Relaxed structures: Fm-3m LaBi(100) on P-4m2 AlGaAs2(112) [zincblende (110)]

6 cells of LaBi(100) on 3 of AlGaAs2(112), with [011] along [20-1]; the film is strained by +4.5% and −1.5% in the plane and −0.2% along its normal. The learned potential PET-MAD placed the film on the substrate, for up to three pairs of terminations. DFT then relaxed up to 6 Å on each side of the interface, with the rest of the substrate held and the rest of the film rigid, and the same atoms of each slab alone.

The interface (33 Al, 66 As, 24 Bi, 33 Ga and 24 La atoms), relaxed in r2SCAN+rVV10:
180
Lattice="5.6511 8.0066 0 -11.3021 8.0066 0 0 0 46.08" pbc="T T F"
As -1.607 1.961 6.665
As -7.23 5.956 6.674
As -1.579 5.956 6.674
As 4.072 5.956 6.674
As -7.258 9.968 6.665
As -1.607 9.968 6.665
Al -6.07 7.971 7.339
Al -0.419 7.971 7.339
Al 5.232 7.971 7.339
Ga -0.419 3.949 7.35
Ga -6.07 11.956 7.35
Ga -0.419 11.956 7.35
Al -2.811 5.964 8.798
Al 2.84 5.964 8.798
Ga -8.463 9.955 8.823
Ga -2.812 9.955 8.823
Ga 2.84 9.955 8.823
Al -2.811 13.971 8.798
As -4.227 3.96 8.923
As 1.424 3.96 8.923
As -9.885 7.957 8.909
As -4.234 7.957 8.909
As 1.417 7.957 8.909
As -4.227 11.967 8.923
As -1.431 1.963 10.891
Al -0.01 3.962 10.919
As -7.097 5.951 10.871
As -1.446 5.951 10.871
Ga -5.672 7.954 10.917
Ga -0.021 7.954 10.917
As -7.082 9.97 10.891
As -1.431 9.97 10.891
Al -5.661 11.969 10.919
Al -0.01 11.969 10.919
As -7.097 13.958 10.871
Ga -5.672 15.961 10.917
As -4.238 3.95 12.897
As 1.413 3.95 12.897
Ga -2.826 5.953 12.899
Ga 2.825 5.953 12.899
As -9.889 7.957 12.902
As -4.238 7.957 12.902
As 1.413 7.957 12.902
Al -8.477 9.957 12.899
Al -2.826 9.957 12.899
Al 2.826 9.957 12.899
As -4.238 11.956 12.897
Ga -2.825 13.96 12.899
As -1.413 1.955 14.899
Ga 0 3.959 14.901
As -7.064 5.963 14.903
As -1.413 5.963 14.903
Al -5.651 7.962 14.901
Al 0 7.962 14.901
As -7.064 9.962 14.899
As -1.413 9.962 14.899
Ga -5.651 11.966 14.901
Ga 0 11.966 14.901
As -7.064 13.969 14.903
Al -5.651 15.969 14.901
As -4.238 3.969 16.905
As 1.413 3.969 16.905
Al -2.826 5.968 16.903
Al 2.826 5.968 16.903
As -9.889 7.968 16.901
As -4.238 7.968 16.901
As 1.413 7.968 16.901
Ga -8.477 9.971 16.903
Ga -2.825 9.971 16.903
Ga 2.826 9.971 16.903
As -4.238 11.975 16.905
Al -2.825 13.975 16.903
As -1.413 1.974 18.906
Al 0 3.974 18.904
As -7.064 5.973 18.902
As -1.413 5.973 18.902
Ga -5.651 7.977 18.904
Ga 0 7.977 18.904
As -7.064 9.981 18.906
As -1.413 9.981 18.906
Al -5.651 11.98 18.904
Al 0 11.98 18.904
As -7.064 13.98 18.902
Ga -5.651 15.984 18.904
As -4.238 3.979 20.904
As 1.413 3.979 20.904
Ga -2.826 5.983 20.906
Ga 2.825 5.983 20.906
As -9.889 7.987 20.908
As -4.238 7.987 20.908
As 1.413 7.987 20.908
Al -8.477 9.986 20.906
Al -2.825 9.986 20.906
Al 2.826 9.986 20.906
As -4.238 11.986 20.904
Ga -2.826 13.989 20.906
As -1.411 1.986 22.883
Ga -5.646 4.012 22.912
As -7.053 6.015 22.888
As -1.392 5.957 22.852
Al -5.653 8.036 22.903
Al -0.049 7.978 22.87
Al 5.617 7.977 22.861
As -7.099 10.005 22.945
As -1.402 10.013 22.934
Ga -5.623 11.95 22.942
As -7.068 13.948 22.924
Ga 0.038 3.969 22.963
Al -2.826 6.03 24.793
As 1.382 7.923 24.827
As -9.843 8.03 24.8
Ga 2.755 9.919 24.815
As -4.207 4.003 24.908
Al 2.797 5.951 24.921
As -4.205 8.028 24.869
Al -2.841 13.979 24.855
Ga -8.425 10.034 25.037
Ga -2.735 9.99 25.001
As -4.194 11.97 24.985
As 1.339 3.951 25.102
Ga 5.271 8.033 26.292
As -1.551 6.074 26.823
Al -0.425 3.92 26.939
Al -5.615 4.327 26.902
As -7.231 6.092 26.858
Al -5.748 12.066 26.889
As -1.787 1.877 26.978
As 4.131 6.026 26.957
Ga 0.208 7.8 26.957
Ga -5.49 7.88 26.956
As -1.027 10.019 27.05
As -7.156 10.117 27.108
La 2.49 3.736 29.358
Bi 1.6 7.14 29.438
Bi -4.767 5.588 29.493
Bi -2.171 9.822 29.529
La 1.44 10.396 29.458
La 4.945 7.801 29.555
La -5.538 9.11 29.605
La -2.459 13.218 29.615
Bi -0.717 3.271 29.746
La -1.575 6.435 29.718
Bi -8.886 8.389 29.658
Bi -5.563 12.467 29.703
Bi 2.32 3.805 32.801
La -4.8 5.762 32.83
La 1.789 7.123 32.826
Bi 1.359 10.441 32.808
La -0.993 3.12 32.893
Bi 5.047 7.781 32.872
La -8.57 8.462 32.858
Bi -5.231 9.086 32.891
La -1.938 9.797 32.872
La -5.739 12.452 32.885
Bi -2.414 13.121 32.91
Bi -1.518 6.466 32.956
Bi -1.015 3.113 36.125
Bi -4.782 5.782 36.125
Bi 1.811 7.116 36.125
Bi -8.55 8.45 36.125
Bi -1.957 9.785 36.125
Bi -5.724 12.454 36.125
La 2.286 3.778 36.199
La -1.482 6.447 36.199
La 5.111 7.782 36.199
La -5.249 9.116 36.199
La 1.344 10.451 36.199
La -2.424 13.119 36.199
La -1.016 3.117 39.325
La -4.783 5.786 39.325
La 1.81 7.12 39.325
La -8.55 8.454 39.325
La -1.958 9.789 39.325
La -5.725 12.458 39.325
Bi 2.282 3.785 39.474
Bi -1.486 6.454 39.474
Bi 5.107 7.788 39.474
Bi -5.253 9.123 39.474
Bi 1.34 10.457 39.474
Bi -2.428 13.126 39.474

The strained slab of Fm-3m LaBi(100) alone (24 Bi and 24 La atoms), relaxed in r2SCAN+rVV10:
48
Lattice="5.6511 8.0066 0 -11.3021 8.0066 0 0 0 23.04" pbc="T T F"
Bi -1.028 3.169 6.528
Bi -4.795 5.838 6.528
Bi 1.798 7.172 6.528
Bi -8.562 8.507 6.528
Bi -1.97 9.841 6.528
Bi -5.737 12.51 6.528
La 2.269 3.836 6.692
La -1.498 6.504 6.692
La 5.095 7.839 6.692
La -5.266 9.173 6.692
La 1.327 10.508 6.692
La -2.44 13.177 6.692
La -1.024 3.163 9.849
La -4.791 5.832 9.849
La 1.802 7.166 9.849
La -8.559 8.501 9.849
La -1.966 9.835 9.849
La -5.733 12.504 9.849
Bi 2.273 3.831 9.918
Bi -1.495 6.5 9.918
Bi 5.098 7.834 9.918
Bi -5.262 9.168 9.918
Bi 1.331 10.503 9.918
Bi -2.437 13.172 9.918
Bi -1.022 3.156 13.148
Bi -4.79 5.825 13.148
Bi 1.803 7.159 13.148
Bi -8.557 8.494 13.148
Bi -1.964 9.828 13.148
Bi -5.731 12.497 13.148
La 2.278 3.822 13.223
La -1.489 6.491 13.223
La 5.104 7.825 13.223
La -5.256 9.16 13.223
La 1.337 10.494 13.223
La -2.431 13.163 13.223
La -1.023 3.16 16.348
La -4.79 5.829 16.348
La 1.803 7.163 16.348
La -8.558 8.498 16.348
La -1.965 9.832 16.348
La -5.732 12.501 16.348
Bi 2.274 3.828 16.497
Bi -1.493 6.497 16.497
Bi 5.1 7.832 16.497
Bi -5.26 9.166 16.497
Bi 1.332 10.501 16.497
Bi -2.435 13.169 16.497
